Relaxed surfaces of Zn4MgO5 (Pna21)

Miller indices refer to the conventional cell with roughly a = 5.7 Å, b = 16.3 Å, c = 5.2 Å. A slab's termination, or an adsorbate's site, needn't be the most stable one. Unless it was free, the lattice is the bulk crystal's, which may come from another functional.

A (010) slab (4 Mg, 20 O and 16 Zn atoms), relaxed in r2SCAN:
40
Lattice="5.1916 0 0 0 5.6138 0 0 0 28.908" pbc="T T F"
O 1.949 0.96 7.192
O 4.543 4.636 7.154
Zn 0.12 0.716 7.396
Zn 2.709 4.881 7.383
Mg 2.588 1.916 8.745
Zn 5.184 3.716 8.735
O 4.553 1.854 8.785
O 1.965 3.762 8.788
Zn 5.189 0.919 10.421
O 1.98 0.964 10.383
Zn 2.593 4.704 10.421
O 4.574 4.662 10.398
Zn 2.593 1.87 12.018
O 4.574 1.875 12.026
O 1.968 3.747 12.025
Mg 5.186 3.738 12.016
O 1.971 0.938 13.642
Zn 5.176 0.932 13.648
Zn 2.596 4.681 13.648
O 4.574 4.671 13.633
Zn 2.596 1.874 15.26
O 4.574 1.864 15.275
O 1.971 3.744 15.266
Zn 5.176 3.739 15.26
O 1.968 0.94 16.883
Mg 5.186 0.932 16.892
Zn 2.593 4.676 16.89
O 4.574 4.681 16.882
Zn 2.593 1.897 18.487
O 4.574 1.855 18.51
Zn 5.189 3.726 18.487
O 1.98 3.771 18.525
O 1.965 0.955 20.12
O 4.553 4.661 20.123
Zn 5.184 0.909 20.173
Mg 2.588 4.723 20.163
Zn 2.709 2.074 21.525
Zn 0.12 3.522 21.512
O 1.949 3.767 21.716
O 4.543 1.829 21.754

A (100) slab (8 Mg, 40 O and 32 Zn atoms), relaxed in r2SCAN:
80
Lattice="5.1916 0 0 0 16.2059 0 0 0 23.6902" pbc="T T F"
O 1.99 0.003 7.202
O 1.981 3.231 7.207
O 1.971 6.492 7.195
O 1.962 9.725 7.188
O 1.982 12.958 7.178
Mg 0.092 9.724 7.351
Zn 0.171 3.245 7.52
Zn 0.157 6.475 7.54
Zn 0.166 12.97 7.511
Zn 0.177 16.2 7.494
Mg 2.607 1.619 8.022
Zn 2.567 4.862 7.993
Zn 2.569 8.119 8.017
Zn 2.574 11.334 8.007
Zn 2.587 14.58 7.989
O 4.558 1.613 8.128
O 4.539 4.855 8.141
O 4.555 8.116 8.107
O 4.559 11.339 8.1
O 4.563 14.588 8.151
O 1.972 1.619 9.939
O 1.956 4.872 9.963
O 1.957 8.097 9.968
Zn 5.184 8.114 10.024
O 1.951 11.344 9.957
Zn 5.172 11.339 10.026
O 1.948 14.582 9.956
Zn 0.006 1.618 10.059
Zn 5.19 4.862 10.061
Mg 5.176 14.583 10.051
Zn 2.556 3.25 10.866
O 4.544 3.236 10.932
Mg 2.568 6.484 10.88
O 4.54 6.491 10.926
Zn 2.565 9.723 10.865
O 4.548 9.726 10.934
Zn 2.57 12.963 10.865
O 4.55 12.962 10.929
Zn 2.569 16.2 10.867
O 4.554 16.202 10.934
O 1.958 0.003 12.756
Zn 5.165 0.006 12.824
O 1.955 3.244 12.761
Zn 5.165 3.243 12.826
O 1.953 6.48 12.756
Zn 5.161 6.483 12.825
O 1.944 9.715 12.764
Mg 5.164 9.722 12.811
O 1.948 12.97 12.758
Zn 5.152 12.956 12.824
Mg 2.58 1.623 13.639
Zn 2.594 11.344 13.63
Zn 2.602 14.588 13.631
O 4.544 1.624 13.734
Zn 2.576 4.867 13.664
O 4.547 4.862 13.733
Zn 2.588 8.092 13.666
O 4.553 8.109 13.722
O 4.552 11.334 13.728
O 4.568 14.587 13.752
O 1.967 1.618 15.539
O 1.944 11.351 15.549
O 1.963 4.867 15.59
O 1.959 8.09 15.583
O 1.962 14.593 15.562
Zn 5.183 1.626 15.701
Zn 5.17 4.872 15.683
Zn 5.164 8.087 15.673
Zn 5.163 11.344 15.697
Mg 0.011 14.587 15.668
Zn 2.773 0.006 16.196
Zn 2.762 3.236 16.179
Zn 2.753 9.731 16.15
Zn 2.767 12.96 16.17
Mg 2.688 6.482 16.339
O 4.577 3.247 16.513
O 4.558 6.48 16.503
O 4.567 9.713 16.495
O 4.577 12.975 16.483
O 4.586 16.203 16.488

A (110) slab (8 Mg, 40 O and 32 Zn atoms), relaxed in r2SCAN:
80
Lattice="5.1916 0 0 0 17.1507 0 0 0 25.2718" pbc="T T F"
O 1.953 5.207 7.163
Zn 0.132 5.41 7.425
O 4.543 7.107 7.499
Zn 2.71 6.829 7.67
O 1.949 10.757 8.201
O 1.964 2.138 8.265
Zn 0.116 10.937 8.439
Zn 0.145 2.258 8.523
Mg 2.588 3.928 8.47
O 4.549 4.004 8.548
O 4.543 12.634 8.606
Zn 2.707 12.377 8.747
O 1.962 7.682 9.248
Zn 5.182 7.736 9.22
O 1.963 16.207 9.329
Zn 2.569 0.863 9.544
Mg 2.586 9.507 9.529
O 4.55 9.552 9.589
Zn 0.138 16.339 9.618
O 4.55 0.938 9.678
O 1.972 4.587 10.286
Mg 5.184 13.238 10.325
Zn 5.185 4.642 10.377
O 1.955 13.186 10.354
Zn 2.569 6.426 10.657
O 4.556 6.474 10.654
Zn 2.587 15.024 10.694
O 4.555 15.031 10.769
O 1.974 10.121 11.319
O 1.948 1.512 11.412
Zn 5.185 10.14 11.385
Mg 5.169 1.557 11.475
Zn 2.563 3.353 11.713
O 4.573 11.983 11.733
O 4.556 3.391 11.758
Zn 2.59 11.947 11.766
O 1.958 7.039 12.424
Zn 5.164 7.059 12.449
O 1.959 15.595 12.506
Zn 5.172 15.612 12.567
Zn 2.577 8.888 12.705
Zn 2.568 0.291 12.823
O 4.554 0.312 12.848
O 4.555 8.906 12.766
O 1.96 3.959 13.514
O 1.977 12.518 13.539
Zn 5.185 12.554 13.506
Zn 5.159 3.998 13.559
Mg 2.573 5.793 13.797
O 4.544 5.838 13.86
Zn 2.589 14.361 13.887
O 4.57 14.38 13.953
O 1.959 9.47 14.503
O 1.961 0.876 14.618
Zn 5.165 0.924 14.614
Zn 5.183 9.477 14.578
Zn 2.589 2.708 14.895
Mg 2.589 11.263 14.947
O 4.551 11.315 14.918
O 4.568 2.764 14.986
O 1.954 6.412 15.594
Zn 5.165 6.487 15.728
Zn 2.734 8.162 15.654
O 1.954 14.949 15.682
Mg 5.182 14.994 15.742
O 4.559 8.294 15.943
O 4.558 16.819 16.024
Zn 2.586 16.765 16.052
Zn 0.111 12.123 16.525
O 1.953 3.346 16.724
Zn 2.741 5.092 16.749
O 1.947 11.867 16.666
Mg 5.184 3.422 16.802
Zn 2.712 13.564 16.832
O 4.56 5.213 17.007
O 4.545 13.744 17.071
Zn 0.114 0.521 17.601
O 1.947 0.243 17.773
Zn 2.728 1.94 17.846
O 4.548 2.143 18.109

A (120) slab (12 Mg, 60 O and 48 Zn atoms), relaxed in r2SCAN:
120
Lattice="5.1916 0 0 0 19.7153 0 0 0 27.8717" pbc="T T F"
O 4.552 19.448 7.16
O 1.948 17.523 7.318
Zn 2.732 19.219 7.395
Zn 0.114 17.785 7.524
O 4.546 13.87 7.653
O 1.949 11.954 7.82
Zn 2.714 13.656 7.861
Zn 0.116 12.197 7.988
O 4.543 8.288 8.082
O 1.946 6.365 8.29
Zn 2.709 8.067 8.331
Zn 0.115 6.618 8.477
Mg 5.184 0.876 8.589
O 4.552 2.682 8.589
O 1.954 0.779 8.661
Zn 2.731 2.521 8.858
Zn 2.591 16.731 8.965
O 4.56 16.785 9.011
Mg 5.184 14.944 9.127
O 1.956 14.891 9.172
Mg 2.587 11.141 9.454
O 4.552 11.199 9.487
O 1.963 9.304 9.633
Zn 5.184 9.344 9.575
Mg 2.587 5.548 9.919
O 4.551 5.605 9.956
O 1.956 3.712 10.134
Zn 5.174 3.73 10.053
O 4.576 0.02 10.327
Zn 2.6 19.675 10.401
O 1.968 17.826 10.532
Zn 5.171 17.871 10.553
O 4.577 14.135 10.84
Zn 2.593 14.104 10.882
O 1.981 12.23 11.007
Zn 5.191 12.269 11.039
Zn 2.578 8.507 11.339
O 4.563 8.535 11.305
O 1.977 6.634 11.467
Zn 5.187 6.675 11.504
Zn 2.596 2.916 11.837
O 4.567 2.942 11.799
O 1.967 1.047 11.912
Zn 5.164 1.073 11.89
Zn 2.59 17.036 12.227
O 4.572 17.057 12.24
O 1.977 15.172 12.412
Zn 5.185 15.184 12.388
Zn 2.575 11.458 12.719
O 4.564 11.469 12.723
Zn 5.187 9.6 12.833
O 1.973 9.588 12.863
Zn 2.589 5.858 13.169
O 4.569 5.852 13.176
O 1.961 3.993 13.346
Mg 5.183 3.996 13.324
Zn 2.595 0.256 13.612
O 4.575 0.263 13.601
O 1.97 18.104 13.775
Mg 5.187 18.12 13.77
Mg 2.591 14.383 14.102
O 4.565 14.399 14.097
Zn 0 12.532 14.26
O 1.979 12.525 14.27
Mg 2.587 8.792 14.547
O 4.557 8.795 14.526
O 1.973 6.936 14.695
Zn 5.185 6.93 14.703
Zn 2.591 3.188 15.039
O 4.568 3.2 15.009
O 1.968 1.319 15.149
Zn 5.17 1.33 15.152
Zn 2.589 17.319 15.484
O 4.573 17.331 15.46
O 1.976 15.446 15.632
Zn 5.186 15.468 15.645
Zn 0 9.872 16.035
Zn 2.568 11.715 15.982
O 4.563 11.741 15.96
O 1.971 9.846 16.073
Zn 2.591 6.113 16.367
O 4.572 6.154 16.404
Zn 5.173 4.281 16.532
O 1.967 4.253 16.567
Zn 2.595 0.519 16.832
O 4.577 0.558 16.865
O 1.981 18.369 17.032
Zn 5.189 18.4 16.989
Zn 2.575 14.632 17.319
O 4.563 14.678 17.34
Zn 0.004 12.829 17.47
O 1.981 12.768 17.544
O 4.552 9.076 17.738
Zn 2.578 9.058 17.819
O 1.955 7.184 17.916
Mg 5.183 7.24 17.952
O 4.559 3.484 18.239
Zn 2.589 3.444 18.297
O 1.957 1.589 18.385
Mg 5.183 1.648 18.418
Mg 2.588 17.56 18.744
O 4.552 17.612 18.7
O 1.964 15.718 18.86
Zn 5.187 15.772 18.906
Zn 0.135 10.267 19.013
O 4.549 12.009 19.211
O 1.956 10.106 19.283
Mg 2.588 11.912 19.283
Zn 2.711 6.17 19.395
Zn 0.113 4.722 19.541
O 4.542 6.423 19.582
O 1.947 4.5 19.789
Zn 2.711 0.592 19.884
Zn 0.118 18.847 20.01
O 4.545 0.835 20.052
O 1.95 18.634 20.219
Zn 2.71 14.718 20.348
Zn 0.136 13.284 20.476
O 4.543 14.98 20.553
O 1.957 13.055 20.712

A (130) slab (12 Mg, 60 O and 48 Zn atoms), relaxed in r2SCAN with the first 48 atoms held:
120
Lattice="5.1916 0 0 0 23.3724 0 0 0 27.3105" pbc="T T F"
O 1.979 2.466 11.574
Zn 5.184 2.469 11.573
Zn 0.008 14.162 11.582
O 1.986 14.17 11.579
Zn 2.601 7.42 11.843
O 4.583 7.407 11.839
Zn 2.601 19.108 11.84
O 4.583 19.104 11.828
Mg 0.004 5.615 12.352
O 1.977 5.615 12.351
Zn 0.007 17.311 12.365
O 1.987 17.304 12.354
Mg 2.6 10.566 12.619
O 4.573 10.566 12.62
Zn 2.603 22.242 12.606
O 4.583 22.249 12.618
Zn 0.005 8.761 13.129
O 1.987 8.774 13.133
Zn 0.005 20.445 13.131
O 1.987 20.449 13.144
Zn 2.604 2.019 13.389
O 4.582 2.011 13.392
Zn 2.588 13.712 13.398
O 4.574 13.715 13.398
Mg 0.004 0.221 13.91
O 1.977 0.22 13.91
Zn 0.007 11.92 13.919
O 1.987 11.908 13.912
Zn 2.604 5.164 14.169
O 4.582 5.166 14.161
Zn 2.588 16.859 14.176
O 4.574 16.859 14.178
O 1.979 3.367 14.686
Zn 5.184 3.367 14.688
Zn 0.008 15.062 14.695
O 1.986 15.059 14.703
Zn 2.603 8.305 14.945
O 4.583 8.318 14.952
Mg 2.6 20.005 14.955
O 4.573 20.006 14.954
O 1.979 6.511 15.466
Zn 5.184 6.514 15.466
Zn 0.008 18.207 15.475
O 1.986 18.215 15.472
Zn 2.601 11.465 15.735
O 4.583 11.452 15.732
O 4.583 23.149 15.72
Zn 2.601 23.153 15.733
O 4.573 0.21 7.18
Zn 2.753 0.033 7.45
O 1.967 21.724 7.69
Zn 0.135 22.019 7.852
O 4.578 3.363 7.986
Zn 2.763 3.26 8.286
O 1.974 1.525 8.448
Mg 0.014 1.605 8.369
O 4.558 18.212 8.746
O 4.572 6.515 8.768
Mg 2.699 6.466 8.888
Zn 2.722 18.056 8.971
O 1.976 4.72 9.237
Zn 5.173 4.746 9.165
O 1.962 16.377 9.274
Zn 0.126 16.633 9.401
O 4.596 9.676 9.529
Zn 2.606 21.289 9.467
O 4.574 21.339 9.508
Zn 2.769 9.598 9.79
Zn 5.173 7.891 9.95
O 1.978 7.872 9.986
O 1.964 19.523 10.013
Mg 0 19.555 9.984
O 4.593 1.123 10.241
Zn 2.62 1.087 10.32
O 4.6 12.844 10.319
Zn 2.765 12.766 10.552
Zn 5.189 11.057 10.716
O 1.983 11.03 10.79
O 1.982 22.668 10.786
Zn 5.186 22.709 10.805
Mg 2.601 15.938 11.046
Zn 2.625 4.259 11.091
O 4.587 4.264 11.07
O 4.564 15.959 11.069
O 1.97 9.656 16.242
Zn 0.033 21.367 16.21
O 1.993 21.354 16.24
Mg 0.006 9.683 16.262
Zn 2.604 2.902 16.493
O 4.589 2.947 16.52
O 4.561 14.599 16.538
Mg 2.603 14.575 16.576
Zn 0.172 12.861 16.742
Zn 0.02 1.148 16.995
O 1.999 12.797 16.968
O 1.999 1.119 17.065
Zn 2.597 6.066 17.324
O 4.568 6.084 17.29
O 4.551 17.754 17.313
Zn 2.568 17.721 17.378
Zn 0.17 16.035 17.53
Mg 0.007 4.324 17.822
O 1.97 4.269 17.792
O 1.99 15.946 17.759
Zn 2.726 8.954 17.892
O 4.559 9.225 18.029
O 4.557 20.912 18.059
Zn 2.578 20.883 18.155
Zn 0.125 7.548 18.328
Zn 0.165 19.193 18.293
O 1.962 7.388 18.593
O 1.987 19.109 18.557
Mg 2.608 0.64 18.94
O 4.569 0.7 18.864
Zn 0.167 22.34 19.057
O 1.983 22.256 19.332
Zn 2.728 3.595 19.457
O 4.563 3.854 19.582
Zn 0.149 2.189 19.884
O 1.975 2.03 20.132
